Relaxed structures from a DFT study of O3 adsorbed on bare α-Al2O3(0001)

They can include metastable forms and reference structures, such as a clean host or a free molecule. Learned potentials proposed many of the starting structures, and made any amorphous part.

A slab (Al56O87), relaxed in r2SCAN+rVV10 with the first 35 atoms held:
143
Lattice="12.5758 0 0 -6.2879 10.891 0 0 0 24" pbc="T T F"
Al 0.001 0 5
Al 8.085 1.556 5
Al 3.594 3.112 5
Al -0.897 4.668 5
Al 7.187 6.224 5
Al 2.696 7.78 5
Al -1.796 9.335 5
O 11.002 0.59 5.137
O 1.299 1.069 5.137
O 3.871 1.453 5.137
O 6.511 2.146 5.137
O 9.383 2.625 5.137
O -0.621 3.009 5.137
O 2.019 3.702 5.137
O 4.892 4.181 5.137
O 7.464 4.565 5.137
O -2.472 5.258 5.137
O 0.401 5.737 5.137
O 2.972 6.121 5.137
O 5.612 6.814 5.137
O -4.091 7.293 5.137
O -1.519 7.677 5.137
O 1.121 8.369 5.137
O 3.994 8.848 5.137
O 6.565 9.233 5.137
O -3.37 9.925 5.137
O -0.498 10.404 5.137
O 2.074 10.789 5.137
Al 5.391 1.038 6.002
Al 0.899 2.594 6.002
Al 8.984 4.149 6.002
Al 4.492 5.705 6.002
Al 0.001 7.261 6.002
Al -4.49 8.817 6.002
Al 3.594 10.373 6.002
Al 2.696 0.518 6.282
Al 10.779 2.076 6.283
Al 6.29 3.631 6.283
Al 1.797 5.188 6.284
Al -2.695 6.743 6.285
Al 5.392 8.297 6.284
Al 0.899 9.854 6.284
O 4.281 0.065 7.276
O 6.794 0.561 7.281
O 9.595 0.932 7.282
O -0.215 1.619 7.281
O 2.3 2.118 7.282
O 5.104 2.491 7.28
O 7.871 3.171 7.281
O 10.387 3.671 7.283
O 0.61 4.046 7.283
O 3.378 4.73 7.282
O 5.894 5.229 7.281
O 8.696 5.596 7.276
O -1.113 6.286 7.282
O 1.401 6.784 7.282
O 4.202 7.158 7.282
O 6.97 7.843 7.282
O -3.088 8.339 7.278
O -0.287 8.714 7.282
O 2.481 9.397 7.283
O 4.996 9.896 7.282
O -4.778 10.27 7.279
Al 0.004 0.001 8.163
Al 8.087 1.556 8.178
Al 3.597 3.114 8.174
Al -0.9 4.67 8.179
Al 7.191 6.223 8.173
Al 2.694 7.779 8.178
Al -1.797 9.339 8.174
Al 5.395 1.037 8.579
Al 0.898 2.597 8.58
Al 8.983 4.149 8.584
Al 4.493 5.707 8.584
Al -0.004 7.263 8.585
Al -4.485 8.808 8.607
Al 3.592 10.37 8.585
O 8.373 0.102 9.48
O 11.173 0.478 9.478
O 1.113 0.973 9.475
O 3.883 1.661 9.47
O 6.683 2.031 9.479
O 9.199 2.53 9.48
O -0.607 3.212 9.485
O 2.189 3.588 9.481
O 4.705 4.087 9.477
O 7.474 4.765 9.478
O -2.301 5.142 9.482
O 0.213 5.644 9.479
O 2.983 6.328 9.48
O 5.784 6.701 9.475
O 8.301 7.176 9.454
O -1.514 7.885 9.479
O 1.292 8.256 9.479
O 3.812 8.757 9.486
O 6.571 9.449 9.472
O -3.187 9.822 9.454
O -0.683 10.315 9.48
Al 2.704 0.51 10.437
Al 10.777 2.075 10.479
Al 6.289 3.632 10.476
Al 1.795 5.19 10.477
Al -2.712 6.755 10.48
Al 5.406 8.294 10.489
Al 0.889 9.851 10.477
Al 7.192 6.231 10.749
Al 6.268 10.886 10.736
Al 8.084 1.553 10.759
Al 3.591 3.109 10.755
Al -0.905 4.675 10.76
Al 2.698 7.779 10.76
Al -1.825 9.327 10.759
O 6.963 0.445 11.625
O 9.606 1.136 11.623
O -0.392 1.51 11.627
O 2.464 1.985 11.604
O 5.109 2.692 11.62
O 7.684 3.077 11.624
O -2.018 3.557 11.626
O 0.618 4.256 11.624
O 3.192 4.632 11.624
O 6.068 5.117 11.617
O 8.702 5.807 11.629
O -1.305 6.198 11.624
O 1.571 6.674 11.622
O 4.217 7.362 11.628
O 6.807 7.757 11.591
O -2.952 8.233 11.613
O -0.292 8.922 11.622
O 2.289 9.3 11.626
O 5.17 9.784 11.634
O -4.77 10.413 11.57
O -2.21 10.861 11.614
Al 5.386 1.031 11.744
Al 0.896 2.597 11.735
Al 8.981 4.149 11.759
Al 4.493 5.702 11.763
Al -0.005 7.265 11.76
Al 3.589 10.367 11.758
Al -4.493 8.769 12.117
O 2.022 0.111 13.712
O -4.862 8.917 13.973
O -5.011 10.225 14.332

A slab (Al56O87), relaxed in r2SCAN+rVV10 with the first 35 atoms held:
143
Lattice="12.5758 0 0 -6.2879 10.891 0 0 0 24" pbc="T T F"
Al 0.001 0 5
Al 8.085 1.556 5
Al 3.594 3.112 5
Al -0.897 4.668 5
Al 7.187 6.224 5
Al 2.696 7.78 5
Al -1.796 9.335 5
O 11.002 0.59 5.137
O 1.299 1.069 5.137
O 3.871 1.453 5.137
O 6.511 2.146 5.137
O 9.383 2.625 5.137
O -0.621 3.009 5.137
O 2.019 3.702 5.137
O 4.892 4.181 5.137
O 7.464 4.565 5.137
O -2.472 5.258 5.137
O 0.401 5.737 5.137
O 2.972 6.121 5.137
O 5.612 6.814 5.137
O -4.091 7.293 5.137
O -1.519 7.677 5.137
O 1.121 8.369 5.137
O 3.994 8.848 5.137
O 6.565 9.233 5.137
O -3.37 9.925 5.137
O -0.498 10.404 5.137
O 2.074 10.789 5.137
Al 5.391 1.038 6.002
Al 0.899 2.594 6.002
Al 8.984 4.149 6.002
Al 4.492 5.705 6.002
Al 0.001 7.261 6.002
Al -4.49 8.817 6.002
Al 3.594 10.373 6.002
Al 2.695 0.519 6.282
Al 10.781 2.075 6.285
Al 6.291 3.631 6.283
Al 1.796 5.187 6.284
Al -2.694 6.742 6.283
Al 5.391 8.299 6.284
Al 0.9 9.854 6.284
O 4.279 0.063 7.282
O 6.793 0.563 7.283
O 9.595 0.934 7.282
O -0.215 1.618 7.278
O 2.302 2.116 7.279
O 5.104 2.49 7.281
O 7.868 3.174 7.283
O 10.38 3.675 7.276
O 0.614 4.047 7.282
O 3.378 4.73 7.282
O 5.892 5.229 7.282
O 8.693 5.602 7.281
O -1.113 6.286 7.281
O 1.404 6.786 7.282
O 4.204 7.157 7.283
O 6.971 7.84 7.281
O -3.089 8.338 7.28
O -0.286 8.714 7.282
O 2.481 9.399 7.282
O 4.996 9.896 7.282
O -4.777 10.264 7.276
Al 0.005 0.001 8.174
Al 8.089 1.558 8.179
Al 3.593 3.11 8.163
Al -0.9 4.665 8.173
Al 7.186 6.223 8.177
Al 2.696 7.782 8.178
Al -1.795 9.333 8.174
Al 5.394 1.037 8.58
Al 0.889 2.593 8.606
Al 8.984 4.151 8.584
Al 4.491 5.709 8.585
Al 0.002 7.26 8.584
Al -4.493 8.814 8.579
Al 3.599 10.377 8.585
O 8.376 0.107 9.479
O 11.18 0.482 9.479
O 1.118 0.962 9.454
O 3.881 1.663 9.475
O 6.679 2.033 9.485
O 9.198 2.535 9.482
O -0.629 3.227 9.454
O 2.204 3.59 9.471
O 4.71 4.089 9.478
O 7.474 4.773 9.48
O -2.304 5.149 9.478
O 0.217 5.645 9.475
O 2.984 6.325 9.485
O 5.785 6.702 9.48
O 8.3 7.201 9.48
O -1.507 7.887 9.477
O 1.295 8.258 9.48
O 3.81 8.757 9.479
O 6.582 9.439 9.481
O -3.197 9.811 9.47
O -0.681 10.316 9.482
Al 2.684 0.517 10.437
Al 10.801 2.085 10.481
Al 6.291 3.634 10.479
Al 1.786 5.176 10.488
Al -2.692 6.743 10.476
Al 5.393 8.309 10.477
Al 0.904 9.856 10.477
Al 3.599 3.133 10.736
Al 0.008 0.03 10.759
Al 8.096 1.56 10.76
Al -0.893 4.661 10.75
Al 7.186 6.227 10.759
Al 2.695 7.779 10.76
Al -1.796 9.341 10.756
O 6.972 0.45 11.624
O 9.615 1.145 11.625
O -0.374 1.553 11.613
O 2.422 2.038 11.569
O 5.099 2.698 11.627
O 7.684 3.083 11.626
O -2.015 3.564 11.629
O 0.622 4.23 11.591
O 3.195 4.635 11.632
O 6.064 5.117 11.623
O 8.705 5.812 11.624
O -1.296 6.191 11.617
O 1.574 6.671 11.627
O 4.217 7.372 11.626
O 6.786 7.751 11.625
O -2.917 8.234 11.62
O -0.278 8.924 11.624
O 2.301 9.307 11.622
O 5.18 9.796 11.622
O -4.758 10.487 11.614
O -2.207 10.879 11.605
Al 5.396 1.04 11.735
Al -4.493 8.824 11.743
Al 8.985 4.153 11.759
Al 4.49 5.713 11.758
Al -0.001 7.263 11.763
Al 3.601 10.376 11.76
Al 0.862 2.62 12.117
O 2.661 1.294 13.721
O 1.179 2.879 13.972
O 2.371 2.331 14.342

A slab (Al56O87), relaxed in r2SCAN+rVV10 with the first 35 atoms held:
143
Lattice="12.5758 0 0 -6.2879 10.891 0 0 0 24" pbc="T T F"
Al 0.001 0 5
Al 8.085 1.556 5
Al 3.594 3.112 5
Al -0.897 4.668 5
Al 7.187 6.224 5
Al 2.696 7.78 5
Al -1.796 9.335 5
O 11.002 0.59 5.137
O 1.299 1.069 5.137
O 3.871 1.453 5.137
O 6.511 2.146 5.137
O 9.383 2.625 5.137
O -0.621 3.009 5.137
O 2.019 3.702 5.137
O 4.892 4.181 5.137
O 7.464 4.565 5.137
O -2.472 5.258 5.137
O 0.401 5.737 5.137
O 2.972 6.121 5.137
O 5.612 6.814 5.137
O -4.091 7.293 5.137
O -1.519 7.677 5.137
O 1.121 8.369 5.137
O 3.994 8.848 5.137
O 6.565 9.233 5.137
O -3.37 9.925 5.137
O -0.498 10.404 5.137
O 2.074 10.789 5.137
Al 5.391 1.038 6.002
Al 0.899 2.594 6.002
Al 8.984 4.149 6.002
Al 4.492 5.705 6.002
Al 0.001 7.261 6.002
Al -4.49 8.817 6.002
Al 3.594 10.373 6.002
Al 2.695 0.52 6.283
Al 10.781 2.075 6.284
Al 6.29 3.632 6.283
Al 1.796 5.186 6.284
Al -2.694 6.742 6.284
Al 5.39 8.298 6.284
Al 0.9 9.854 6.284
O 4.278 0.061 7.283
O 6.792 0.562 7.283
O 9.593 0.934 7.281
O -0.215 1.618 7.28
O 2.302 2.116 7.277
O 5.103 2.49 7.28
O 7.868 3.174 7.282
O 10.38 3.675 7.276
O 0.613 4.048 7.281
O 3.38 4.732 7.279
O 5.893 5.23 7.281
O 8.694 5.603 7.281
O -1.112 6.286 7.283
O 1.403 6.785 7.283
O 4.204 7.158 7.283
O 6.971 7.841 7.282
O -3.088 8.339 7.282
O -0.286 8.713 7.283
O 2.48 9.397 7.282
O 4.996 9.894 7.28
O -4.778 10.266 7.279
Al 0 0 8.172
Al 8.087 1.558 8.177
Al 3.591 3.113 8.161
Al -0.9 4.665 8.177
Al 7.186 6.223 8.177
Al 2.696 7.78 8.179
Al -1.794 9.332 8.176
Al 5.393 1.038 8.58
Al 0.893 2.597 8.606
Al 8.985 4.152 8.583
Al 4.491 5.709 8.584
Al 0.002 7.257 8.586
Al -4.493 8.813 8.58
Al 3.595 10.374 8.584
O 8.374 0.106 9.478
O 11.178 0.479 9.471
O 1.123 0.964 9.458
O 3.88 1.661 9.473
O 6.681 2.033 9.481
O 9.198 2.534 9.478
O -0.625 3.23 9.455
O 2.206 3.593 9.465
O 4.712 4.09 9.473
O 7.474 4.774 9.479
O -2.303 5.148 9.479
O 0.219 5.643 9.483
O 2.984 6.326 9.485
O 5.785 6.703 9.48
O 8.301 7.201 9.48
O -1.506 7.886 9.48
O 1.294 8.256 9.482
O 3.81 8.757 9.479
O 6.583 9.44 9.482
O -3.197 9.81 9.475
O -0.683 10.315 9.483
Al 2.688 0.513 10.441
Al 10.795 2.084 10.47
Al 6.29 3.634 10.475
Al 1.788 5.173 10.492
Al -2.691 6.74 10.477
Al 5.392 8.307 10.477
Al 0.903 9.856 10.478
Al 3.594 3.13 10.73
Al 0.008 0.024 10.756
Al 8.093 1.559 10.758
Al -0.886 4.655 10.759
Al 7.187 6.227 10.759
Al 2.695 7.777 10.76
Al -1.796 9.34 10.76
O 6.969 0.451 11.624
O 9.612 1.144 11.62
O -0.381 1.554 11.583
O 2.42 2.031 11.56
O 5.098 2.698 11.616
O 7.683 3.082 11.623
O -2.017 3.561 11.627
O 0.626 4.226 11.621
O 3.197 4.635 11.626
O 6.065 5.117 11.622
O 8.706 5.811 11.625
O -1.295 6.188 11.621
O 1.575 6.669 11.63
O 4.217 7.371 11.627
O 6.787 7.752 11.624
O -2.917 8.233 11.622
O -0.278 8.924 11.626
O 2.3 9.306 11.623
O 5.177 9.796 11.62
O -4.761 10.491 11.628
O -2.208 10.878 11.616
Al 5.394 1.042 11.743
Al -4.493 8.825 11.748
Al 8.984 4.151 11.757
Al 4.491 5.711 11.756
Al -0.001 7.262 11.757
Al 3.599 10.377 11.762
Al 0.861 2.607 12.11
O 3.107 2.286 13.746
O 0.938 2.159 13.956
O 2.168 1.712 14.322
